Relaxed structures: Zn0.125Cd0.875Se/MgSe0.875Te0.125 on Zn0.25Cd0.75Se(001)

Each layer is strained to the substrate's lattice, and an alloy is one quasirandom cell.

A superlattice of the two layers (Cd20Mg24Se45Te3Zn4), relaxed in r2SCAN:
96
Lattice="8.4825 0 0 0 8.4825 0 0 0 36.3896" pbc="T T T"
Cd 4.276 4.219 0.698
Cd 8.447 4.24 0.717
Cd 4.243 0.022 0.776
Zn 8.476 0.02 0.782
Se 2.01 0.003 2.193
Se 2.128 4.243 2.228
Se 6.465 0.111 2.257
Se 6.354 4.128 2.339
Cd 6.372 6.384 3.747
Cd 2.11 2.115 3.781
Zn 6.383 2.101 3.758
Cd 2.106 6.372 3.772
Se 4.36 2.111 5.206
Se 8.368 2.124 5.233
Se 4.243 6.362 5.317
Se 8.475 6.356 5.34
Cd 4.255 0.028 6.851
Cd 8.463 0.029 6.854
Cd 4.259 4.206 6.86
Cd 8.464 4.21 6.869
Se 2.117 0.009 8.415
Se 6.36 0 8.443
Se 2.113 4.236 8.443
Se 6.367 4.239 8.47
Cd 2.09 2.107 10.021
Cd 6.386 2.106 10.026
Cd 2.087 6.38 10.031
Cd 6.382 6.374 10.031
Se 4.24 2.128 11.549
Se 8.476 2.02 11.646
Se 4.244 6.352 11.577
Se 8.463 6.471 11.675
Cd 4.285 0.015 13.122
Zn 8.446 0.023 13.098
Cd 4.272 4.223 13.146
Cd 8.454 4.231 13.121
Se 2.005 0.004 14.48
Se 6.481 0.107 14.629
Se 2.116 4.244 14.655
Se 6.371 4.131 14.76
Cd 2.1 2.057 16.134
Zn 6.394 2.085 16.149
Cd 2.095 6.431 16.124
Cd 6.389 6.397 16.151
Se 4.345 2.059 17.576
Se 8.387 2.08 17.636
Se 0.017 6.399 17.749
Se 4.226 6.406 17.687
Mg 4.155 4.207 19.007
Mg 0.089 4.213 19.067
Mg 4.263 0.02 19.169
Mg 8.466 0.026 19.202
Se 2.135 0.016 20.634
Se 2.141 4.22 20.611
Se 6.353 0 20.68
Te 6.344 4.24 20.654
Mg 2.142 2.119 22.12
Mg 2.131 6.358 22.097
Mg 6.346 2.019 22.245
Mg 6.357 6.462 22.252
Se 0.034 2.105 23.608
Se 0.042 6.374 23.638
Se 4.211 2.105 23.667
Se 4.204 6.375 23.659
Mg 0.021 0.02 25.094
Mg 0.007 4.219 25.068
Mg 4.239 4.241 25.115
Mg 4.226 8.48 25.142
Se 2.103 0.027 26.578
Se 6.384 0.028 26.566
Se 2.102 4.211 26.565
Se 6.385 4.213 26.558
Mg 2.019 6.364 27.968
Mg 6.469 6.357 27.984
Mg 2.121 2.113 28.077
Mg 6.366 2.125 28.095
Se 0.017 2.107 29.558
Se 4.227 2.107 29.571
Se 0.015 6.382 29.554
Te 4.231 6.368 29.575
Mg 0.116 4.245 30.993
Mg 0.007 0.004 31.067
Mg 4.13 4.127 31.149
Mg 4.231 0.106 31.193
Se 2.08 0.01 32.611
Se 6.395 0.016 32.586
Se 2.068 4.237 32.675
Te 6.418 4.234 32.66
Mg 2.06 2.093 34.12
Mg 2.082 6.396 34.13
Mg 6.407 1.983 34.213
Mg 6.384 6.507 34.197
Se 4.215 2.091 35.518
Se 4.226 6.391 35.564
Se 0.016 1.99 35.683
Se 8.48 6.505 35.691
